Relaxed structures: P212121 KAs(001) on I-42d CuInS2(110)

3 cells of KAs(001) on 3 of CuInS2(110), with [010] along [1-11]; the film is strained by +2.2% and −0.6% in the plane and −0.3% along its normal. The learned potential PET-MAD placed the film on the substrate, for up to three pairs of terminations. DFT then relaxed up to 6 Å on each side of the interface, with the rest of the substrate held and the rest of the film rigid, and the same atoms of each slab alone.

The interface (48 As, 36 Cu, 36 In, 48 K and 72 S atoms), relaxed in r2SCAN+rVV10:
240
Lattice="6.7768 0 0 -0.1764 19.1043 0 0 0 60.48" pbc="T T F"
S 1.046 3.769 7.65
S 5.505 10.137 7.65
S 3.187 16.505 7.65
S 5.702 0.843 7.774
S 3.384 7.211 7.774
S 1.066 13.579 7.774
Cu 5.923 2.984 8.45
In 1.35 5.997 8.382
Cu 3.605 9.352 8.45
In 5.809 12.365 8.382
Cu 1.288 15.72 8.45
In 3.491 18.733 8.382
Cu 2.058 3.312 9.632
Cu 6.517 9.68 9.632
Cu 4.199 16.048 9.632
S 4.342 3.916 9.719
S 2.024 10.284 9.719
S 6.483 16.652 9.719
In 0.067 0.03 9.799
In 4.526 6.399 9.799
In 2.209 12.767 9.799
S 2.329 0.976 9.939
S 0.012 7.344 9.939
S 4.471 13.712 9.939
S 1.138 4.064 11.624
S 5.597 10.432 11.624
S 3.279 16.8 11.624
Cu 3.407 -0.001 11.734
In 5.593 3.179 11.734
Cu 1.089 6.367 11.734
In 3.276 9.547 11.734
Cu 5.548 12.735 11.734
In 0.958 15.915 11.734
S 5.591 0.704 11.859
S 3.273 7.072 11.859
S 0.955 13.44 11.859
S 2.187 0.704 13.57
S 6.646 7.072 13.57
S 4.328 13.44 13.57
Cu 0 0 13.683
In 2.229 3.184 13.683
Cu 4.459 6.368 13.683
In -0.088 9.552 13.683
Cu 2.141 12.736 13.683
In 4.371 15.92 13.683
S 4.546 4.072 13.796
S 2.228 10.441 13.796
S -0.09 16.809 13.796
S 5.705 0.888 15.514
S 3.387 7.256 15.514
S 1.069 13.625 15.514
In 3.388 0 15.627
Cu 5.618 3.184 15.627
In 1.071 6.368 15.627
Cu 3.3 9.552 15.627
In 5.53 12.736 15.627
Cu 0.983 15.92 15.627
S 1.028 3.888 15.74
S 5.487 10.256 15.74
S 3.169 16.624 15.74
S 4.416 3.888 17.457
S 2.099 10.256 17.457
S 6.558 16.624 17.457
In 0 0 17.57
Cu 2.229 3.184 17.57
In 4.459 6.368 17.57
Cu -0.088 9.552 17.57
In 2.141 12.736 17.57
Cu 4.371 15.92 17.57
S 2.316 0.888 17.683
S -0.001 7.256 17.683
S 4.458 13.625 17.683
S 1.157 4.072 19.401
S 5.617 10.441 19.401
S 3.299 16.809 19.401
Cu 3.388 0 19.514
In 5.618 3.184 19.514
Cu 1.071 6.368 19.514
In 3.3 9.552 19.514
Cu 5.53 12.736 19.514
In 0.983 15.92 19.514
S 5.575 0.704 19.627
S 3.257 7.072 19.627
S 0.94 13.44 19.627
S 2.187 0.704 21.344
S 6.646 7.072 21.344
S 4.328 13.44 21.344
Cu 0 0 21.457
In 2.229 3.184 21.457
Cu 4.459 6.368 21.457
In -0.088 9.552 21.457
Cu 2.141 12.736 21.457
In 4.371 15.92 21.457
S 4.546 4.072 21.57
S 2.228 10.441 21.57
S -0.09 16.809 21.57
S 5.705 0.888 23.288
S 3.387 7.256 23.288
S 1.069 13.625 23.288
In 3.388 0 23.401
Cu 5.618 3.184 23.401
In 1.071 6.368 23.401
Cu 3.3 9.552 23.401
In 5.53 12.736 23.401
Cu 0.983 15.92 23.401
S 1.028 3.888 23.514
S 5.487 10.256 23.514
S 3.169 16.624 23.514
S 4.445 3.9 25.179
S 2.019 10.227 25.199
S 6.523 16.582 25.189
In 4.48 6.379 25.331
In 2.1 12.697 25.338
In -0.129 19.036 25.265
S 2.322 0.911 25.447
Cu 2.246 3.224 25.37
Cu 6.587 9.552 25.449
Cu 4.331 15.887 25.366
S 0.026 7.238 25.51
S 4.406 13.598 25.453
In 5.885 3.154 27.048
In 0.983 15.928 27.235
S 3.303 16.8 27.196
S 5.59 0.688 27.297
S 1.373 4.105 27.311
In 3.158 9.595 27.313
S 5.495 10.413 27.277
S 0.746 13.452 27.315
Cu 3.111 19.087 27.319
S 3.272 7.092 27.396
Cu 5.248 12.703 27.421
Cu 0.953 6.412 27.485
Cu 5.15 6.27 28.395
Cu 2.404 12.56 28.524
Cu 0.348 18.909 28.469
S 4.848 4.088 29.048
S 2.382 0.648 29.29
S 1.948 10.467 29.277
S 4.238 13.498 29.297
S -0.104 16.814 29.273
In 2.556 3.11 29.381
In 4.197 15.989 29.42
S 0.07 7.177 29.475
In 6.295 9.638 29.595
K 5.2 0.869 30.565
K 3.133 6.773 30.586
K 0.16 13.853 30.627
K 0.069 4.61 31.268
K 2.865 11.89 31.743
K 1.429 17.988 31.819
As 3.368 3.413 32.053
As 4.346 16.308 32.093
As 5.497 10.006 32.232
As 3.347 8.942 32.822
As 2.606 14.866 32.962
As 1.728 1.954 33.071
As 4.625 5.241 33.383
As 5.744 12.206 33.396
As 4.684 18.369 33.463
K 0.376 8.041 33.888
K 6.477 15.334 34.286
K 5.649 2.286 34.396
As 2.923 0.378 34.541
As 3.688 7.166 34.491
As 3.837 13.328 34.456
K 2.662 3.834 35.507
K 3.697 10.294 35.73
K 3.254 16.464 35.758
K 6.633 5.926 36.478
K 6.575 12.294 36.478
K 6.516 18.663 36.478
As 0.065 2.748 37.64
As 0.006 9.117 37.64
As -0.053 15.485 37.64
K 2.968 1.054 38.012
K 2.909 7.422 38.012
K 2.85 13.79 38.012
As 1.761 4.282 38.597
As 1.702 10.65 38.597
As 1.643 17.018 38.597
As 6.06 1.065 39.312
As 6.001 7.433 39.312
As 5.942 13.801 39.312
K 4.858 4.224 39.896
K 4.799 10.592 39.896
K 4.74 16.96 39.896
As 0.949 5.954 40.276
As 0.89 12.322 40.276
As 0.831 18.691 40.276
K 1.172 2.742 41.432
K 1.113 9.11 41.432
K 1.054 15.478 41.432
K 4.577 0.591 42.234
K 4.519 6.959 42.234
K 4.46 13.328 42.234
As 4.36 3.774 43.393
As 4.302 10.142 43.393
As 4.243 16.51 43.393
K 1.454 5.468 43.767
K 1.395 11.837 43.767
K 1.337 18.205 43.767
As 2.67 2.236 44.353
As 2.611 8.604 44.353
As 2.553 14.972 44.353
As 5.152 5.45 45.077
As 5.093 11.818 45.077
As 5.034 18.186 45.077
K 6.339 2.3 45.655
K 6.28 8.669 45.655
K 6.221 15.037 45.655
As 3.485 0.569 46.031
As 3.426 6.937 46.031
As 3.367 13.305 46.031
K 3.243 3.775 47.188
K 3.184 10.143 47.188
K 3.126 16.511 47.188
K 6.646 5.938 47.995
K 6.588 12.306 47.995
K 6.529 18.674 47.995
As 0.081 2.743 49.144
As 0.022 9.111 49.144
As -0.037 15.48 49.144
K 2.974 1.066 49.568
K 2.915 7.434 49.568
K 2.856 13.802 49.568
As 1.777 4.293 50.079
As 1.718 10.661 50.079
As 1.659 17.029 50.079
As 6.053 1.115 50.854
As 5.994 7.484 50.854
As 5.935 13.852 50.854
K 4.884 4.385 51.305
K 4.825 10.754 51.305
K 4.767 17.122 51.305
As 0.942 5.906 51.763
As 0.883 12.274 51.763
As 0.825 18.642 51.763
K 1.24 2.667 52.848
K 1.182 9.035 52.848
K 1.123 15.403 52.848

The strained slab of P212121 KAs(001) alone (48 As and 48 K atoms), relaxed in r2SCAN+rVV10:
96
Lattice="6.7768 0 0 -0.1764 19.1043 0 0 0 35.84" pbc="T T F"
K 4.68 0.726 6.936
K 4.614 7.091 6.936
K 4.56 13.461 6.936
As 4.322 3.838 7.983
As 4.265 10.205 7.983
As 4.21 16.574 7.984
K 1.432 5.316 8.437
K 1.38 11.688 8.44
K 1.319 18.051 8.438
As 2.61 2.227 8.861
As 2.551 8.598 8.864
As 2.498 14.966 8.866
As 5.113 5.461 9.685
As 5.06 11.829 9.683
As 5 18.2 9.684
K 6.306 2.312 10.22
K 6.248 8.677 10.218
K 6.194 15.048 10.219
As 3.422 0.615 10.59
As 3.361 6.984 10.591
As 3.31 13.351 10.593
K 3.219 3.778 11.744
K 3.175 10.145 11.749
K 3.121 16.512 11.753
K 6.667 5.943 12.562
K 6.608 12.311 12.562
K 6.549 18.679 12.562
As 0.098 2.765 13.724
As 0.04 9.133 13.724
As -0.019 15.501 13.724
K 3.001 1.07 14.096
K 2.942 7.438 14.096
K 2.884 13.806 14.096
As 1.794 4.298 14.681
As 1.736 10.666 14.681
As 1.677 17.034 14.681
As 6.093 1.081 15.396
As 6.034 7.449 15.396
As 5.976 13.818 15.396
K 4.891 4.24 15.98
K 4.832 10.608 15.98
K 4.774 16.976 15.98
As 0.982 5.971 16.359
As 0.923 12.339 16.359
As 0.865 18.707 16.359
K 1.205 2.758 17.515
K 1.146 9.126 17.515
K 1.087 15.495 17.515
K 4.611 0.608 18.317
K 4.552 6.976 18.317
K 4.493 13.344 18.317
As 4.394 3.79 19.476
As 4.335 10.158 19.476
As 4.276 16.526 19.476
K 1.487 5.485 19.851
K 1.429 11.853 19.851
K 1.37 18.221 19.851
As 2.703 2.252 20.437
As 2.645 8.62 20.437
As 2.586 14.988 20.437
As 5.185 5.466 21.16
As 5.126 11.835 21.16
As 5.068 18.203 21.16
K 6.372 2.317 21.738
K 6.314 8.685 21.738
K 6.255 15.053 21.738
As 3.518 0.585 22.115
As 3.459 6.953 22.115
As 3.4 13.321 22.115
K 3.276 3.791 23.271
K 3.218 10.159 23.271
K 3.159 16.528 23.271
K 6.68 5.955 24.079
K 6.621 12.323 24.079
K 6.562 18.691 24.079
As 0.114 2.76 25.227
As 0.056 9.128 25.227
As -0.003 15.496 25.227
K 3.007 1.083 25.652
K 2.948 7.451 25.652
K 2.89 13.819 25.652
As 1.81 4.309 26.163
As 1.751 10.678 26.163
As 1.693 17.046 26.163
As 6.086 1.132 26.937
As 6.027 7.5 26.937
As 5.968 13.868 26.937
K 4.918 4.402 27.388
K 4.859 10.77 27.388
K 4.8 17.138 27.388
As 0.975 5.922 27.846
As 0.917 12.29 27.846
As 0.858 18.658 27.846
K 1.274 2.683 28.931
K 1.215 9.052 28.931
K 1.156 15.42 28.931
